Relaxed structures from a DFT study of a free-standing (101) film of 3 cation layers cut from non-polar orthorhombic (Pbcn) Hf0.5Zr0.5O2; indexed on a 4.9 × 5.7 × 5.2 Å cell, Hf and Zr in alternate planes, bare

They can include metastable forms, forms that only their symmetry keeps from distorting, and reference structures, such as a clean host or a free molecule. Many lattices were held, and may come from another functional. Learned potentials proposed many of the starting structures, and made any amorphous part.

A film (3 Hf, 12 O and 3 Zr atoms), relaxed in r2SCAN+rVV10:
18
Lattice="5.6945 0 0 0 7.185 0 0 0 19.1" pbc="T T F"
O 3.031 1.03 7.023
O 4.427 4.622 7.132
O 5.555 0.717 7.5
Zr 4.202 2.628 7.708
Hf 4.054 6.511 7.865
O 2.062 6.147 8.356
O 2.435 3.166 8.544
Zr 1.526 1.187 8.609
O 0 2.853 9.053
Hf 1.149 4.618 9.266
O 3.676 0.948 9.441
O 4.946 5.546 9.587
O 0.926 0.798 10.47
O 2.069 4.819 10.943
Zr 4.836 1.359 11.026
Hf 3.975 5.123 11.29
O 4.621 3.301 11.706
O 4.323 6.9 12.077

A film (3 Hf, 12 O and 3 Zr atoms), relaxed in r2SCAN+rVV10:
18
Lattice="5.6945 0 0 0 7.185 0 0 0 18.7" pbc="T T F"
O 3.101 1.723 7.011
O 4.693 5.198 7.122
Hf 4.017 7.115 7.439
O 5.675 1.302 7.476
Zr 4.676 3.173 7.588
O 2.113 6.524 8.192
Zr 1.811 1.55 8.911
O 0.573 3.485 8.896
O 3.328 3.421 8.992
O 3.849 0.646 9.242
Hf 1.009 5.451 9.654
O 0.613 0.312 10.087
O 4.921 5.426 10.745
O 2.666 1.868 10.934
Hf 3.711 3.687 10.909
Zr 4.495 0.588 11.047
O 2.188 4.985 11.104
O 5.052 2.339 11.689

A film (3 Hf, 12 O and 3 Zr atoms), relaxed in r2SCAN+rVV10:
18
Lattice="5.6945 0 0 0 7.185 0 0 0 19" pbc="T T F"
O 5.449 5.112 6.984
O 4.052 1.515 7.117
O 2.914 5.417 7.479
Zr 4.285 3.52 7.68
Hf 4.42 6.803 7.83
O 0.721 7.138 8.351
O 0.383 2.989 8.484
Hf 1.248 4.956 8.579
O 2.808 3.307 9.049
Zr 1.648 1.511 9.245
O 4.817 5.147 9.396
O 3.553 0.558 9.558
O 1.85 5.326 10.431
O 0.727 1.312 10.929
Hf 3.625 4.719 10.939
Zr 4.507 0.962 11.294
O 3.841 2.81 11.658
O 4.148 6.331 12.016

A film (3 Hf, 12 O and 3 Zr atoms), relaxed in r2SCAN+rVV10:
18
Lattice="5.6945 0 0 0 7.185 0 0 0 19" pbc="T T F"
O 5.428 4.83 6.988
O 4.016 1.185 7.132
O 2.9 4.557 7.476
Hf 4.26 6.377 7.729
Zr 4.393 3.102 7.798
O 0.701 2.804 8.352
O 0.359 6.954 8.482
Hf 1.222 4.989 8.586
O 2.78 6.629 9.084
Zr 1.618 1.234 9.258
O 4.788 4.847 9.398
O 3.519 2.192 9.567
O 1.817 4.605 10.436
O 0.689 1.442 10.936
Hf 3.586 5.24 10.946
Zr 4.471 1.801 11.304
O 3.797 7.143 11.679
O 4.122 3.624 12.012
